Relaxed surfaces of V3C2Ga2 (P63/mmc)

Miller indices refer to the conventional cell with roughly a = 2.9 Å, c = 22.7 Å. A slab's termination, or an adsorbate's site, needn't be the most stable one. Unless it was free, the lattice is the bulk crystal's, which may come from another functional.

A (0001) slab (4 C, 4 Ga and 6 V atoms), relaxed in RPBE:
14
Lattice="2.9688 0 0 -1.4844 2.5711 0 0 0 34.7639" pbc="T T F"
Ga 0 0 7.194
V 0 1.714 9.402
C 1.484 0.857 10.449
V 0 0 11.693
C 0 1.714 12.939
V 1.484 0.857 13.978
Ga 0 0 16.12
Ga 0 0 18.644
V 1.484 0.857 20.786
C 0 1.714 21.824
V 0 0 23.071
C 1.484 0.857 24.315
V 0 1.714 25.362
Ga 0 0 27.57

A (0001) slab with CO added as an adsorbate (13 C, 12 Ga, 1 O and 18 V atoms), relaxed in RPBE with the first 33 atoms held:
44
Lattice="0 5.1422 0 -4.4532 2.5711 0 0 0 34.7639" pbc="T T F"
Ga 0 0 5.944
Ga -1.484 2.571 5.944
Ga -2.969 5.142 5.944
V -2.969 1.714 8.152
V 0 1.714 8.152
V -1.484 4.285 8.152
C -1.484 0.857 9.199
C -2.969 3.428 9.199
C 0 3.428 9.199
V 0 0 10.443
V -1.484 2.571 10.443
V -2.969 5.142 10.443
C -2.969 1.714 11.689
C 0 1.714 11.689
C -1.484 4.285 11.689
V -1.484 0.857 12.728
V -2.969 3.428 12.728
V 0 3.428 12.728
Ga 0 0 14.87
Ga -1.484 2.571 14.87
Ga -2.969 5.142 14.87
Ga 0 0 17.394
Ga -1.484 2.571 17.394
Ga -2.969 5.142 17.394
V -1.484 0.857 19.536
V -2.969 3.428 19.536
V 0 3.428 19.536
C -2.969 1.714 20.574
C 0 1.714 20.574
C -1.484 4.285 20.574
V 0 0 21.821
V -1.484 2.571 21.821
V -2.969 5.142 21.821
C -4.445 5.994 23.046
C -2.972 3.433 23.066
C -1.49 5.999 23.066
V -0.007 1.725 24.106
V -1.473 4.278 24.089
V -2.982 6.857 24.106
Ga -2.892 5.098 26.16
Ga -1.498 2.539 26.33
Ga -4.433 2.598 26.328
C -0.579 3.762 27.921
O -0.565 3.756 29.101

A (0001) slab with CO added as an adsorbate (13 C, 12 Ga, 1 O and 18 V atoms), relaxed in RPBE with the first 33 atoms held:
44
Lattice="0 5.1422 0 -4.4532 2.5711 0 0 0 34.7639" pbc="T T F"
Ga 0 0 5.944
Ga -1.484 2.571 5.944
Ga -2.969 5.142 5.944
V -2.969 1.714 8.152
V 0 1.714 8.152
V -1.484 4.285 8.152
C -1.484 0.857 9.199
C -2.969 3.428 9.199
C 0 3.428 9.199
V 0 0 10.443
V -1.484 2.571 10.443
V -2.969 5.142 10.443
C -2.969 1.714 11.689
C 0 1.714 11.689
C -1.484 4.285 11.689
V -1.484 0.857 12.728
V -2.969 3.428 12.728
V 0 3.428 12.728
Ga 0 0 14.87
Ga -1.484 2.571 14.87
Ga -2.969 5.142 14.87
Ga 0 0 17.394
Ga -1.484 2.571 17.394
Ga -2.969 5.142 17.394
V -1.484 0.857 19.536
V -2.969 3.428 19.536
V 0 3.428 19.536
C -2.969 1.714 20.574
C 0 1.714 20.574
C -1.484 4.285 20.574
V 0 0 21.821
V -1.484 2.571 21.821
V -2.969 5.142 21.821
C -1.484 0.857 23.046
C -2.969 3.428 23.073
C 0 3.428 23.073
V -2.955 1.706 24.101
V -0.014 1.706 24.101
V -1.484 4.302 24.101
Ga -4.405 2.543 26.303
Ga -1.484 2.627 26.303
Ga -3.017 5.114 26.303
C -1.484 0.857 27.89
O -1.484 0.857 29.068

A (0001) slab with CO added as an adsorbate (13 C, 12 Ga, 1 O and 18 V atoms), relaxed in RPBE with the first 33 atoms held:
44
Lattice="0 5.1422 0 -4.4532 2.5711 0 0 0 34.7639" pbc="T T F"
Ga 0 0 5.944
Ga -1.484 2.571 5.944
Ga -2.969 5.142 5.944
V -2.969 1.714 8.152
V 0 1.714 8.152
V -1.484 4.285 8.152
C -1.484 0.857 9.199
C -2.969 3.428 9.199
C 0 3.428 9.199
V 0 0 10.443
V -1.484 2.571 10.443
V -2.969 5.142 10.443
C -2.969 1.714 11.689
C 0 1.714 11.689
C -1.484 4.285 11.689
V -1.484 0.857 12.728
V -2.969 3.428 12.728
V 0 3.428 12.728
Ga 0 0 14.87
Ga -1.484 2.571 14.87
Ga -2.969 5.142 14.87
Ga 0 0 17.394
Ga -1.484 2.571 17.394
Ga -2.969 5.142 17.394
V -1.484 0.857 19.536
V -2.969 3.428 19.536
V 0 3.428 19.536
C -2.969 1.714 20.574
C 0 1.714 20.574
C -1.484 4.285 20.574
V 0 0 21.821
V -1.484 2.571 21.821
V -2.969 5.142 21.821
C 0 3.428 23.049
C -2.966 3.429 23.069
C -1.487 6 23.069
V 0 1.73 24.098
V -1.475 4.281 24.106
V -2.978 6.852 24.106
Ga -1.512 2.58 26.288
Ga -4.452 2.682 26.271
Ga -2.942 5.151 26.293
C -4.44 6.544 27.966
O -4.442 6.506 29.138
